Relaxed crystal structures

NeY4Hf4N7 (R3m), no spin, relaxed in r2SCAN:
{"group": "R3m", "cell": {"a": 6.704, "c": 16.697}, "sites": [["Y", "3a", 0, 0, 0], ["Y", "9b", 0.5136, 0.4864, 0.0065], ["Hf", "3a", 0, 0, 0.501], ["Hf", "9b", 0.4945, 0.5055, 0.4959], ["Ne", "3a", 0, 0, 0.2903], ["N", "9b", 0.5016, 0.4984, 0.2409], ["N", "3a", 0, 0, 0.7607], ["N", "9b", 0.5043, 0.4957, 0.7569]]}

Y4Hf4N7F (R3m), no spin, relaxed in r2SCAN:
{"group": "R3m", "cell": {"a": 6.629, "c": 16.448}, "sites": [["Y", "3a", 0, 0, 0], ["Y", "9b", 0.5045, 0.4955, 0.0022], ["Hf", "3a", 0, 0, 0.5], ["Hf", "9b", 0.4882, 0.5118, 0.494], ["F", "3a", 0, 0, 0.2416], ["N", "9b", 0.5002, 0.4998, 0.2409], ["N", "3a", 0, 0, 0.7537], ["N", "9b", 0.4989, 0.5011, 0.7594]]}

Y4Hf4ON7 (R3m), no spin, relaxed in r2SCAN:
{"group": "R3m", "cell": {"a": 6.591, "c": 16.391}, "sites": [["Y", "3a", 0, 0, 0], ["Y", "9b", 0.5013, 0.4987, 0.0006], ["Hf", "3a", 0, 0, 0.4998], ["Hf", "9b", 0.4953, 0.5047, 0.4975], ["O", "3a", 0, 0, 0.241], ["N", "9b", 0.5003, 0.4997, 0.2412], ["N", "3a", 0, 0, 0.7568], ["N", "9b", 0.4996, 0.5004, 0.7585]]}

YHfN2 (R-3m), relaxed in LDA:
{"group": "R-3m", "cell": {"a": 3.25, "c": 16.188}, "sites": [["Y", "3a", 0, 0, 0], ["Hf", "3b", 0, 0, 0.5], ["N", "6c", 0, 0, 0.242]]}
